Relaxed structures: P3121 BaZnO2(10-10) on F-43m ScNiSb(110)

2 cells of BaZnO2(10-10) on 3 of ScNiSb(110), with [1-210] along [001]; the film is strained by +3.5% and −4.0% in the plane and +0.3% along its normal. The learned potential PET-MAD placed the film on the substrate, for up to three pairs of terminations. DFT then relaxed up to 6 Å on each side of the interface, with the rest of the substrate held and the rest of the film rigid, and the same atoms of each slab alone.

The interface (24 Ba, 33 Ni, 48 O, 33 Sb, 33 Sc and 24 Zn atoms), relaxed in r2SCAN+rVV10:
195
Lattice="0 6.0657 0 -12.8674 0 0 0 0 56" pbc="T T F"
Sb -8.578 3.015 6.666
Sb -4.289 3.015 6.666
Sb 0 3.015 6.666
Sc -8.578 6.031 6.868
Sc -4.288 6.031 6.868
Sc 0.001 6.031 6.868
Ni -10.723 4.454 6.968
Ni -6.434 4.454 6.968
Ni -2.145 4.454 6.968
Sb -10.723 0.01 8.948
Sb -6.434 0.01 8.948
Sb -2.145 0.01 8.948
Sc -10.721 3.027 8.918
Sc -6.431 3.027 8.918
Sc -2.142 3.027 8.918
Ni -8.578 1.508 8.963
Ni -4.289 1.508 8.963
Ni 0 1.508 8.963
Sc -12.866 0.001 11.083
Sc -8.576 0.001 11.083
Sc -4.287 0.001 11.083
Sb -8.579 3.034 11.081
Sb -4.29 3.034 11.081
Sb -0.001 3.034 11.081
Ni -10.724 4.547 11.083
Ni -6.434 4.547 11.083
Ni -2.145 4.547 11.083
Sb -10.723 0 13.209
Sb -6.434 0 13.209
Sb -2.145 0 13.209
Ni -8.578 1.516 13.209
Ni -4.289 1.516 13.209
Ni 0 1.516 13.209
Sc -10.723 3.033 13.209
Sc -6.434 3.033 13.209
Sc -2.145 3.033 13.209
Sc -8.578 0 15.354
Sc -4.289 0 15.354
Sc 0 0 15.354
Sb -8.578 3.033 15.354
Sb -4.289 3.033 15.354
Sb 0 3.033 15.354
Ni -10.723 4.549 15.354
Ni -6.434 4.549 15.354
Ni -2.145 4.549 15.354
Sb -10.723 0 17.498
Sb -6.434 0 17.498
Sb -2.145 0 17.498
Ni -8.578 1.516 17.498
Ni -4.289 1.516 17.498
Ni 0 1.516 17.498
Sc -10.723 3.033 17.498
Sc -6.434 3.033 17.498
Sc -2.145 3.033 17.498
Sc -8.578 0 19.643
Sc -4.289 0 19.643
Sc 0 0 19.643
Sb -8.578 3.033 19.643
Sb -4.289 3.033 19.643
Sb 0 3.033 19.643
Ni -10.723 4.549 19.643
Ni -6.434 4.549 19.643
Ni -2.145 4.549 19.643
Sb -10.723 0 21.787
Sb -6.434 0 21.787
Sb -2.145 0 21.787
Ni -8.578 1.516 21.787
Ni -4.289 1.516 21.787
Ni 0 1.516 21.787
Sc -10.723 3.033 21.787
Sc -6.434 3.033 21.787
Sc -2.145 3.033 21.787
Sb -12.864 3.031 23.915
Sb -8.577 3.022 23.911
Sb -4.298 3.026 23.908
Ni -6.442 4.543 23.924
Ni -10.723 4.551 23.913
Ni -2.142 4.552 23.91
Sc -8.573 6.054 23.946
Sc -12.865 0.001 23.951
Sc -4.303 6.05 23.956
Ni -8.601 1.503 26.045
Ni -4.305 1.472 26.011
Sc -10.726 3.033 26.028
Sc -6.412 3.007 26.044
Sc -2.169 3.016 26.009
Sb -10.715 0 26.075
Sb -2.103 0.035 26.102
Ni -12.835 1.506 26.073
Sb -6.491 6.043 26.16
Ni -2.155 4.406 27.921
Sb -8.602 3.15 28.015
Sb -12.857 3.109 28.108
Sb -4.288 2.908 28.171
Ni -6.42 4.488 28.224
Ni -10.686 4.588 28.216
Sc -4.267 5.995 28.293
Sc -12.644 0.189 28.93
Sc -8.687 0.274 28.903
O -10.696 0.214 29.34
Zn -11.24 3.388 30.127
O -3.616 5.711 30.105
Zn -5.242 4.411 30.313
O -8.245 0.345 30.827
Ba -2.005 3.884 30.777
O -0.372 6.053 30.835
Ba -8.083 3.526 31.111
Ba -10.793 0.462 31.991
O -11.06 3.283 31.978
Ba -4.399 0.909 32.13
O -4.928 3.603 32.072
Zn -1.161 0.537 32.553
Zn -7.71 0.467 32.673
O -2.097 2.217 32.829
O -8.399 2.167 33.241
O -2.497 5.249 33.333
Zn -3.461 3.585 33.497
O -8.947 5.133 33.489
Zn -9.847 3.418 33.596
Ba -0.148 3.715 33.913
O -12.697 0.297 34.019
O -6.229 0.338 33.976
Ba -6.565 3.845 34.136
O -4.224 2.606 34.985
O -10.741 2.615 35.052
Ba -8.831 0.718 35.59
Ba -2.397 0.718 35.59
Zn -12.039 1.208 35.588
Zn -5.605 1.208 35.588
O -6.967 2.54 36.216
O -0.534 2.54 36.216
O -11.245 0.298 37.08
O -4.811 0.298 37.08
Ba -10.952 3.713 37.315
Ba -4.518 3.713 37.315
Zn -7.747 3.438 37.723
Zn -1.314 3.438 37.723
O -8.547 5.191 37.736
O -2.114 5.191 37.736
O -9.114 2.17 38.54
O -2.68 2.17 38.54
Zn -9.887 0.41 38.555
Zn -3.454 0.41 38.555
Ba -6.673 0.673 38.95
Ba -0.239 0.673 38.95
O -12.805 3.324 39.179
O -6.371 3.324 39.179
O -10.672 5.579 40.056
O -4.239 5.579 40.056
Ba -8.831 3.751 40.681
Ba -2.397 3.751 40.681
Zn -12.039 4.241 40.68
Zn -5.605 4.241 40.68
O -6.967 5.573 41.307
O -0.534 5.573 41.307
O -11.245 3.331 42.172
O -4.811 3.331 42.172
Ba -10.952 0.68 42.406
Ba -4.518 0.68 42.406
Zn -7.747 0.405 42.814
Zn -1.314 0.405 42.814
O -8.547 2.158 42.828
O -2.114 2.158 42.828
Zn -9.887 3.443 43.646
Zn -3.454 3.443 43.646
O -9.114 5.203 43.632
O -2.68 5.203 43.632
Ba -6.673 3.706 44.041
Ba -0.239 3.706 44.041
O -12.805 0.291 44.27
O -6.371 0.291 44.27
O -10.675 2.457 45.114
O -4.241 2.457 45.114
Ba -8.728 0.769 45.681
Ba -2.295 0.769 45.681
Zn -12.095 1.256 45.797
Zn -5.661 1.256 45.797
O -7.033 2.638 46.337
O -0.599 2.638 46.337
O -11.662 0.276 47.433
O -5.229 0.276 47.433
Ba -11.066 3.662 47.563
Ba -4.632 3.662 47.563
O -8.761 5.206 47.888
O -2.327 5.206 47.888
Zn -7.814 3.513 48.024
Zn -1.38 3.513 48.024
Zn -10.031 0.51 48.308
Zn -3.597 0.51 48.308
O -9.132 2.085 48.544
O -2.699 2.085 48.544
O -12.812 3.24 49.245
O -6.378 3.24 49.245
Ba -6.958 0.832 49.329
Ba -0.524 0.832 49.329

The strained slab of P3121 BaZnO2(10-10) alone (24 Ba, 48 O and 24 Zn atoms), relaxed in r2SCAN+rVV10:
96
Lattice="0 6.0657 0 -12.8674 0 0 0 0 33.6" pbc="T T F"
O -10.491 5.432 7.162
O -4.057 5.434 7.162
Ba -8.916 3.655 7.506
Ba -2.482 3.656 7.507
Zn -11.953 4.536 7.812
Zn -5.519 4.537 7.812
O -7.16 5.186 8.383
O -0.725 5.187 8.383
O -11.259 3.226 9.053
O -4.825 3.227 9.053
Ba -10.931 0.717 9.386
Ba -4.498 0.718 9.387
Zn -7.788 0.335 9.741
Zn -1.354 0.335 9.741
O -8.562 2.106 9.713
O -2.128 2.107 9.713
Zn -9.909 3.423 10.543
Zn -3.475 3.424 10.544
O -9.163 5.173 10.616
O -2.729 5.173 10.616
Ba -6.717 3.659 10.932
Ba -0.283 3.659 10.932
O -12.851 0.253 11.192
O -6.417 0.253 11.192
O -10.708 2.501 12.024
O -4.274 2.501 12.024
Ba -8.858 0.69 12.689
Ba -2.424 0.69 12.689
Zn -12.066 1.18 12.687
Zn -5.632 1.18 12.687
O -6.995 2.512 13.315
O -0.561 2.512 13.315
O -11.272 0.27 14.179
O -4.838 0.27 14.179
Ba -10.979 3.685 14.413
Ba -4.545 3.685 14.413
Zn -7.775 3.41 14.822
Zn -1.341 3.41 14.822
O -8.575 5.163 14.835
O -2.141 5.163 14.835
O -9.141 2.142 15.639
O -2.707 2.142 15.639
Zn -9.915 0.382 15.654
Zn -3.481 0.382 15.654
Ba -6.7 0.645 16.048
Ba -0.266 0.645 16.048
O -12.832 3.296 16.277
O -6.399 3.296 16.277
O -10.7 5.551 17.155
O -4.266 5.551 17.155
Ba -8.858 3.723 17.78
Ba -2.424 3.723 17.78
Zn -12.066 4.213 17.778
Zn -5.632 4.213 17.778
O -6.995 5.545 18.406
O -0.561 5.545 18.406
O -11.272 3.303 19.27
O -4.838 3.303 19.27
Ba -10.979 0.652 19.505
Ba -4.545 0.652 19.505
Zn -7.775 0.377 19.913
Zn -1.341 0.377 19.913
O -8.575 2.13 19.926
O -2.141 2.13 19.926
Zn -9.915 3.415 20.745
Zn -3.481 3.415 20.745
O -9.141 5.175 20.73
O -2.707 5.175 20.73
Ba -6.7 3.678 21.14
Ba -0.266 3.678 21.14
O -12.832 0.263 21.369
O -6.399 0.263 21.369
O -10.702 2.429 22.213
O -4.268 2.429 22.213
Ba -8.755 0.741 22.78
Ba -2.322 0.741 22.78
Zn -12.122 1.228 22.895
Zn -5.689 1.228 22.895
O -7.06 2.61 23.435
O -0.627 2.61 23.435
O -11.69 0.248 24.532
O -5.256 0.248 24.532
Ba -11.093 3.634 24.661
Ba -4.659 3.634 24.661
O -8.788 5.178 24.987
O -2.354 5.178 24.987
Zn -7.841 3.485 25.123
Zn -1.407 3.485 25.123
Zn -10.058 0.482 25.406
Zn -3.624 0.482 25.406
O -9.159 2.057 25.643
O -2.726 2.057 25.643
O -12.839 3.212 26.344
O -6.405 3.212 26.344
Ba -6.985 0.804 26.428
Ba -0.551 0.804 26.428

The interface (24 Ba, 33 Ni, 48 O, 33 Sb, 33 Sc and 24 Zn atoms), relaxed in r2SCAN+rVV10:
195
Lattice="0 6.0657 0 -12.8674 0 0 0 0 56" pbc="T T F"
Sb -8.578 3.015 6.518
Sb -4.289 3.015 6.518
Sb 0 3.015 6.518
Sc -8.578 6.031 6.721
Sc -4.288 6.031 6.721
Sc 0.001 6.031 6.721
Ni -10.723 4.454 6.82
Ni -6.434 4.454 6.82
Ni -2.145 4.454 6.82
Sb -10.723 0.01 8.8
Sb -6.434 0.01 8.8
Sb -2.145 0.01 8.8
Ni -8.578 1.508 8.815
Ni -4.289 1.508 8.815
Ni 0 1.508 8.815
Sc -10.721 3.027 8.771
Sc -6.431 3.027 8.771
Sc -2.142 3.027 8.771
Sc -12.866 0.001 10.935
Sc -8.576 0.001 10.935
Sc -4.287 0.001 10.935
Sb -8.579 3.034 10.933
Sb -4.29 3.034 10.933
Sb -0.001 3.034 10.933
Ni -10.724 4.547 10.936
Ni -6.434 4.547 10.936
Ni -2.145 4.547 10.936
Sb -10.723 0 13.061
Sb -6.434 0 13.061
Sb -2.145 0 13.061
Ni -8.578 1.516 13.061
Ni -4.289 1.516 13.061
Ni 0 1.516 13.061
Sc -10.723 3.033 13.061
Sc -6.434 3.033 13.061
Sc -2.145 3.033 13.061
Sc -8.578 0 15.206
Sc -4.289 0 15.206
Sc 0 0 15.206
Sb -8.578 3.033 15.206
Sb -4.289 3.033 15.206
Sb 0 3.033 15.206
Ni -10.723 4.549 15.206
Ni -6.434 4.549 15.206
Ni -2.145 4.549 15.206
Sb -10.723 0 17.351
Sb -6.434 0 17.351
Sb -2.145 0 17.351
Ni -8.578 1.516 17.351
Ni -4.289 1.516 17.351
Ni 0 1.516 17.351
Sc -10.723 3.033 17.351
Sc -6.434 3.033 17.351
Sc -2.145 3.033 17.351
Sc -8.578 0 19.495
Sc -4.289 0 19.495
Sc 0 0 19.495
Sb -8.578 3.033 19.495
Sb -4.289 3.033 19.495
Sb 0 3.033 19.495
Ni -10.723 4.549 19.495
Ni -6.434 4.549 19.495
Ni -2.145 4.549 19.495
Sb -10.723 0 21.64
Sb -6.434 0 21.64
Sb -2.145 0 21.64
Ni -8.578 1.516 21.64
Ni -4.289 1.516 21.64
Ni 0 1.516 21.64
Sc -10.723 3.033 21.64
Sc -6.434 3.033 21.64
Sc -2.145 3.033 21.64
Sc -12.861 0.003 23.795
Sb -12.85 3.038 23.766
Sb -8.586 3.028 23.775
Sb -4.296 3.027 23.758
Ni -6.446 4.536 23.775
Ni -10.72 4.552 23.773
Ni -2.135 4.558 23.763
Sc -4.307 6.044 23.794
Sc -8.566 6.062 23.795
Ni -4.302 1.473 25.83
Sb -2.125 0.05 25.939
Ni -12.838 1.502 25.917
Ni -8.587 1.51 25.908
Sc -10.728 3.028 25.936
Sc -6.431 2.979 25.892
Sc -2.129 3.043 25.851
Sb -10.666 6.061 25.916
Sb -6.507 6.038 26.01
Ni -2.135 4.495 27.834
Sb -4.257 2.974 27.923
Sb -8.548 3.124 27.988
Ni -10.745 4.501 28.028
Sc -12.646 0.122 28.141
Sb -0.065 3.094 28.086
Ni -6.407 4.457 28.065
Sc -4.325 5.943 28.083
Sc -8.681 0.195 28.975
O -10.825 0.191 29.297
Zn -10.722 2.271 29.369
Zn -3.436 1.691 30.037
O -3.859 5.835 29.972
Zn -5.323 4.46 30.382
Zn -11.485 4.546 30.507
O -8.356 0.604 30.812
Ba -2.08 4.145 31.097
O -4.533 2.868 31.172
O -10.599 2.988 31.156
O -1.945 1.605 31.284
Ba -8.028 3.274 31.418
O -12.577 5.312 31.829
O -6.068 5.035 32.081
Zn -7.454 0.202 32.539
Zn -1.002 0.616 32.573
Ba -10.641 0.858 32.626
Ba -4.293 0.876 32.73
O -8.806 5.035 33.265
O -2.25 5.259 33.397
O -6.757 1.374 33.97
O -0.164 1.394 34.107
Ba -12.757 4.021 34.291
Ba -6.289 3.973 34.446
O -10.328 2.444 34.802
Zn -9.575 4.209 34.788
Zn -3.111 4.238 34.766
O -3.95 2.508 34.889
Zn -11.716 1.209 35.593
Zn -5.282 1.209 35.593
O -10.942 5.515 35.578
O -4.508 5.515 35.578
Ba -8.501 0.946 35.988
Ba -2.067 0.946 35.988
O -8.2 4.361 36.217
O -1.766 4.361 36.217
O -12.501 2.106 37.094
O -6.067 2.106 37.094
Zn -7.433 3.444 37.718
Zn -0.999 3.444 37.718
Ba -10.659 3.934 37.719
Ba -4.225 3.934 37.719
O -8.796 2.112 38.346
O -2.362 2.112 38.346
O -6.639 4.354 39.21
O -0.206 4.354 39.21
Ba -12.78 0.939 39.444
Ba -6.346 0.939 39.444
Zn -9.575 1.214 39.852
Zn -3.142 1.214 39.852
O -10.376 5.527 39.866
O -3.942 5.527 39.866
O -10.942 2.482 40.67
O -4.508 2.482 40.67
Zn -11.716 4.242 40.685
Zn -5.282 4.242 40.685
Ba -8.501 3.979 41.079
Ba -2.067 3.979 41.079
O -8.2 1.329 41.308
O -1.766 1.329 41.308
O -12.501 5.139 42.186
O -6.067 5.139 42.186
Zn -7.433 0.411 42.809
Zn -0.999 0.411 42.809
Ba -10.659 0.901 42.811
Ba -4.225 0.901 42.811
O -8.796 5.144 43.437
O -2.362 5.144 43.437
O -6.636 1.332 44.291
O -0.203 1.332 44.291
Ba -12.785 3.973 44.537
Ba -6.351 3.973 44.537
Zn -9.574 4.25 44.947
Zn -3.14 4.25 44.947
O -10.374 2.488 44.977
O -3.941 2.488 44.977
Zn -11.716 1.187 45.767
Zn -5.282 1.187 45.767
O -10.929 5.504 45.758
O -4.495 5.504 45.758
Ba -8.506 0.961 46.164
Ba -2.072 0.961 46.164
O -8.213 4.357 46.381
O -1.78 4.357 46.381
O -12.453 2.054 47.311
O -6.019 2.054 47.311
Zn -7.433 3.503 47.94
Zn -0.999 3.503 47.94
Ba -10.633 3.841 47.899
Ba -4.2 3.841 47.899
O -8.697 2.108 48.545
O -2.263 2.108 48.545
O -12.819 4.664 49.017
O -6.385 4.664 49.017
Ba -6.701 0.918 49.487
Ba -0.267 0.918 49.487

The strained slab of P3121 BaZnO2(10-10) alone (24 Ba, 48 O and 24 Zn atoms), relaxed in r2SCAN+rVV10:
96
Lattice="0 6.0657 0 -12.8674 0 0 0 0 33.6" pbc="T T F"
O -10.023 5.431 6.925
O -3.59 5.431 6.925
Zn -9.813 1.163 7.166
Zn -3.379 1.163 7.166
O -10.834 2.611 7.796
O -4.4 2.611 7.797
Zn -11.314 4.418 7.827
Zn -4.88 4.418 7.828
Ba -8.207 3.943 8.002
Ba -1.773 3.943 8.002
O -8.337 1.464 8.446
O -1.903 1.464 8.446
O -12.486 5.119 9.124
O -6.052 5.119 9.124
Zn -7.416 0.43 9.729
Zn -0.983 0.43 9.729
Ba -10.652 0.956 9.933
Ba -4.218 0.956 9.933
O -8.763 5.083 10.381
O -2.33 5.083 10.381
O -6.647 1.301 11.291
O -0.214 1.301 11.291
Ba -12.804 3.989 11.532
Ba -6.37 3.989 11.532
Zn -9.572 4.266 11.923
Zn -3.138 4.266 11.923
O -10.373 2.514 12.026
O -3.939 2.514 12.026
Zn -11.723 1.22 12.775
Zn -5.29 1.22 12.775
O -10.95 5.526 12.76
O -4.516 5.526 12.76
Ba -8.509 0.956 13.169
Ba -2.075 0.956 13.169
O -8.207 4.372 13.398
O -1.774 4.372 13.398
O -12.509 2.117 14.276
O -6.075 2.117 14.276
Zn -7.441 3.455 14.899
Zn -1.007 3.455 14.899
Ba -10.667 3.944 14.901
Ba -4.233 3.944 14.901
O -8.803 2.122 15.527
O -2.37 2.122 15.527
O -6.647 4.365 16.391
O -0.214 4.365 16.391
Ba -12.788 0.95 16.626
Ba -6.354 0.95 16.626
Zn -9.583 1.225 17.034
Zn -3.15 1.225 17.034
O -10.384 5.537 17.047
O -3.95 5.537 17.047
O -10.95 2.493 17.851
O -4.516 2.493 17.851
Zn -11.723 4.253 17.866
Zn -5.29 4.253 17.866
Ba -8.509 3.989 18.261
Ba -2.075 3.989 18.261
O -8.207 1.339 18.49
O -1.774 1.339 18.49
O -12.509 5.15 19.367
O -6.075 5.15 19.367
Zn -7.441 0.422 19.991
Zn -1.007 0.422 19.991
Ba -10.667 0.912 19.992
Ba -4.233 0.912 19.992
O -8.803 5.155 20.619
O -2.37 5.155 20.619
O -6.644 1.342 21.472
O -0.21 1.342 21.472
Ba -12.793 3.984 21.718
Ba -6.359 3.984 21.718
Zn -9.582 4.26 22.129
Zn -3.148 4.26 22.129
O -10.382 2.499 22.158
O -3.948 2.499 22.158
Zn -11.724 1.197 22.948
Zn -5.29 1.197 22.948
O -10.937 5.514 22.939
O -4.503 5.514 22.939
Ba -8.514 0.972 23.345
Ba -2.08 0.972 23.345
O -8.221 4.367 23.562
O -1.788 4.367 23.562
O -12.461 2.065 24.493
O -6.027 2.065 24.493
Zn -7.441 3.513 25.122
Zn -1.007 3.513 25.122
Ba -10.641 3.851 25.08
Ba -4.208 3.851 25.08
O -8.705 2.119 25.727
O -2.271 2.119 25.727
O -12.827 4.675 26.198
O -6.393 4.675 26.198
Ba -6.709 0.929 26.669
Ba -0.275 0.929 26.669

The interface (24 Ba, 33 Ni, 48 O, 33 Sb, 33 Sc and 24 Zn atoms), relaxed in r2SCAN+rVV10:
195
Lattice="0 6.0657 0 -12.8674 0 0 0 0 57.6" pbc="T T F"
Sb -8.578 3.015 7.072
Sb -4.289 3.015 7.072
Sb 0 3.015 7.072
Sc -8.578 6.031 7.275
Sc -4.288 6.031 7.275
Sc 0.001 6.031 7.275
Ni -10.723 4.454 7.375
Ni -6.434 4.454 7.375
Ni -2.145 4.454 7.375
Sc -10.721 3.027 9.325
Sc -6.431 3.027 9.325
Sc -2.142 3.027 9.325
Sb -10.723 0.01 9.354
Sb -6.434 0.01 9.354
Sb -2.145 0.01 9.354
Ni -8.578 1.508 9.37
Ni -4.289 1.508 9.37
Ni 0 1.508 9.37
Sc -12.866 0.001 11.49
Sc -8.576 0.001 11.49
Sc -4.287 0.001 11.49
Sb -8.579 3.034 11.488
Sb -4.29 3.034 11.488
Sb -0.001 3.034 11.488
Ni -10.724 4.547 11.49
Ni -6.434 4.547 11.49
Ni -2.145 4.547 11.49
Sb -10.723 0 13.616
Sb -6.434 0 13.616
Sb -2.145 0 13.616
Ni -8.578 1.516 13.616
Ni -4.289 1.516 13.616
Ni 0 1.516 13.616
Sc -10.723 3.033 13.616
Sc -6.434 3.033 13.616
Sc -2.145 3.033 13.616
Sc -8.578 0 15.76
Sc -4.289 0 15.76
Sc 0 0 15.76
Sb -8.578 3.033 15.76
Sb -4.289 3.033 15.76
Sb 0 3.033 15.76
Ni -10.723 4.549 15.76
Ni -6.434 4.549 15.76
Ni -2.145 4.549 15.76
Sb -10.723 0 17.905
Sb -6.434 0 17.905
Sb -2.145 0 17.905
Ni -8.578 1.516 17.905
Ni -4.289 1.516 17.905
Ni 0 1.516 17.905
Sc -10.723 3.033 17.905
Sc -6.434 3.033 17.905
Sc -2.145 3.033 17.905
Sc -8.578 0 20.049
Sc -4.289 0 20.049
Sc 0 0 20.049
Sb -8.578 3.033 20.049
Sb -4.289 3.033 20.049
Sb 0 3.033 20.049
Ni -10.723 4.549 20.049
Ni -6.434 4.549 20.049
Ni -2.145 4.549 20.049
Sb -10.723 0 22.194
Sb -6.434 0 22.194
Sb -2.145 0 22.194
Ni -8.578 1.516 22.194
Ni -4.289 1.516 22.194
Ni 0 1.516 22.194
Sc -10.723 3.033 22.194
Sc -6.434 3.033 22.194
Sc -2.145 3.033 22.194
Sb -8.566 3.03 24.323
Sb -4.291 3.024 24.334
Sb -0.005 3.027 24.317
Ni -6.433 4.549 24.331
Ni -2.144 4.546 24.327
Ni -10.719 4.565 24.326
Sc -12.844 6.054 24.339
Sc -8.601 6.06 24.35
Sc -4.287 6.052 24.349
Ni -8.576 1.495 26.439
Ni -0.001 1.49 26.414
Sc -10.71 3.057 26.406
Ni -4.283 1.448 26.48
Sc -6.411 3.012 26.488
Sc -2.165 3.009 26.469
Sb -6.483 6.065 26.478
Sb -2.084 6.061 26.478
Sb -10.729 0.063 26.567
Ni -6.38 4.394 28.425
Ni -2.179 4.413 28.442
Sc -4.289 5.909 28.418
Sb -12.762 3.072 28.453
Sb -8.689 3.069 28.534
Ni -10.722 4.61 28.537
Sb -4.255 2.874 28.799
Sc -0.139 0.025 28.906
Sc -8.45 6.062 28.861
O -7.823 0.122 30.738
O -1.004 0.218 30.687
Ba -6.955 2.589 31.226
Ba -1.235 2.769 31.324
O -11.966 4.115 32.038
O -5.285 4.369 32.044
Ba -10.08 5.776 32.241
Ba -3.599 0.018 32.256
Zn -6.805 5.543 32.316
Zn -0.324 5.569 32.384
O -8.1 4.215 33.05
O -1.842 4.514 33.167
O -6.106 0.705 33.704
O -12.522 0.613 33.818
Ba -12.14 3.163 34.318
Ba -5.711 3.285 34.34
O -3.329 1.708 34.435
O -9.743 1.621 34.508
Zn -8.955 3.365 34.53
Zn -2.576 3.474 34.579
Zn -4.724 0.473 35.225
Zn -11.131 0.396 35.268
O -10.288 4.722 35.29
O -3.912 4.795 35.405
Ba -7.929 0.14 35.703
Ba -1.503 0.146 35.711
O -7.671 3.564 36.06
O -1.25 3.561 36.06
O -11.89 1.257 36.85
O -5.456 1.257 36.85
Zn -6.822 2.595 37.473
Zn -0.388 2.595 37.473
Ba -10.048 3.084 37.475
Ba -3.614 3.084 37.475
O -8.184 1.262 38.101
O -1.751 1.262 38.101
O -12.462 3.505 38.965
O -6.028 3.505 38.965
Ba -12.169 0.09 39.2
Ba -5.735 0.09 39.2
Zn -8.964 0.365 39.608
Zn -2.531 0.365 39.608
O -9.764 4.678 39.621
O -3.331 4.678 39.621
O -10.331 1.633 40.425
O -3.897 1.633 40.425
Zn -11.104 3.393 40.44
Zn -4.671 3.393 40.44
Ba -7.89 3.129 40.834
Ba -1.456 3.129 40.834
O -7.588 0.479 41.063
O -1.155 0.479 41.063
O -11.89 4.29 41.941
O -5.456 4.29 41.941
Ba -10.048 0.052 42.566
Ba -3.614 0.052 42.566
Zn -6.822 5.628 42.565
Zn -0.388 5.628 42.565
O -8.184 4.295 43.192
O -1.751 4.295 43.192
O -12.462 0.472 44.056
O -6.028 0.472 44.056
Ba -12.169 3.123 44.291
Ba -5.735 3.123 44.291
O -9.764 1.645 44.713
O -3.331 1.645 44.713
Zn -8.964 3.398 44.699
Zn -2.531 3.398 44.699
O -10.331 4.666 45.516
O -3.897 4.666 45.516
Zn -11.113 0.363 45.558
Zn -4.679 0.363 45.558
Ba -7.876 0.09 45.952
Ba -1.442 0.09 45.952
O -7.608 3.454 46.169
O -1.174 3.454 46.169
O -11.933 1.181 47.088
O -5.499 1.181 47.088
Ba -10.024 3.107 47.569
Ba -3.591 3.107 47.569
Zn -6.831 2.595 47.737
Zn -0.397 2.595 47.737
O -8.202 1.219 48.352
O -1.768 1.219 48.352
O -12.39 3.627 49.046
O -5.957 3.627 49.046
Ba -12.48 0.047 49.482
Ba -6.046 0.047 49.482
Zn -9.374 0.514 49.642
Zn -2.94 0.514 49.642
O -9.88 4.785 49.682
O -3.446 4.785 49.682
Zn -10.881 3.332 50.308
Zn -4.448 3.332 50.308
O -10.664 1.537 50.531
O -4.23 1.537 50.531

The strained slab of P3121 BaZnO2(10-10) alone (24 Ba, 48 O and 24 Zn atoms), relaxed in r2SCAN+rVV10:
96
Lattice="0 6.0657 0 -12.8674 0 0 0 0 33.6" pbc="T T F"
Ba -7.513 3.106 6.946
Ba -1.082 3.109 6.946
O -7.864 0.759 7.361
O -1.431 0.762 7.362
O -11.963 4.309 7.877
O -5.527 4.306 7.878
Zn -6.805 5.706 8.482
Zn -0.372 5.709 8.482
Ba -10.031 6.012 8.559
Ba -3.598 6.013 8.559
O -8.203 4.225 9.102
O -1.77 4.228 9.103
O -12.465 0.492 10.045
O -6.031 0.49 10.045
Ba -12.153 3.163 10.263
Ba -5.719 3.163 10.264
O -9.745 1.623 10.67
O -3.312 1.623 10.671
Zn -8.943 3.368 10.653
Zn -2.51 3.368 10.653
O -10.291 4.682 11.426
O -3.858 4.682 11.428
Zn -11.101 0.374 11.485
Zn -4.668 0.373 11.485
Ba -7.887 0.113 11.885
Ba -1.453 0.113 11.884
O -7.592 3.531 12.119
O -1.158 3.531 12.119
O -11.873 1.276 12.986
O -5.44 1.276 12.986
Zn -6.806 2.613 13.61
Zn -0.372 2.613 13.61
Ba -10.032 3.103 13.612
Ba -3.598 3.103 13.612
O -8.168 1.281 14.238
O -1.734 1.281 14.238
O -12.446 3.523 15.102
O -6.012 3.523 15.102
Ba -12.153 0.108 15.336
Ba -5.719 0.108 15.336
Zn -8.948 0.383 15.745
Zn -2.514 0.383 15.745
O -9.748 4.696 15.758
O -3.315 4.696 15.758
O -10.315 1.651 16.562
O -3.881 1.651 16.562
Zn -11.088 3.411 16.577
Zn -4.655 3.411 16.577
Ba -7.874 3.148 16.971
Ba -1.44 3.148 16.971
O -7.572 0.498 17.2
O -1.139 0.498 17.2
O -11.873 4.308 18.078
O -5.44 4.308 18.078
Ba -10.032 0.07 18.703
Ba -3.598 0.07 18.703
Zn -6.806 5.646 18.701
Zn -0.372 5.646 18.701
O -8.168 4.314 19.329
O -1.734 4.314 19.329
O -12.446 0.49 20.193
O -6.012 0.49 20.193
Ba -12.153 3.141 20.428
Ba -5.719 3.141 20.428
O -9.748 1.663 20.849
O -3.315 1.663 20.849
Zn -8.948 3.416 20.836
Zn -2.514 3.416 20.836
Zn -11.097 0.381 21.695
Zn -4.663 0.381 21.695
O -10.315 4.684 21.653
O -3.881 4.684 21.653
Ba -7.86 0.109 22.089
Ba -1.426 0.109 22.089
O -7.592 3.472 22.306
O -1.158 3.472 22.306
O -11.917 1.199 23.225
O -5.483 1.199 23.225
Ba -10.008 3.126 23.706
Ba -3.575 3.126 23.706
Zn -6.815 2.614 23.874
Zn -0.381 2.614 23.874
O -8.186 1.237 24.489
O -1.752 1.237 24.489
O -12.374 3.645 25.183
O -5.941 3.645 25.183
Ba -12.463 0.065 25.619
Ba -6.03 0.065 25.619
Zn -9.358 0.533 25.779
Zn -2.924 0.533 25.779
O -9.864 4.804 25.819
O -3.43 4.804 25.819
Zn -10.865 3.351 26.445
Zn -4.432 3.351 26.445
O -10.648 1.556 26.668
O -4.214 1.556 26.668
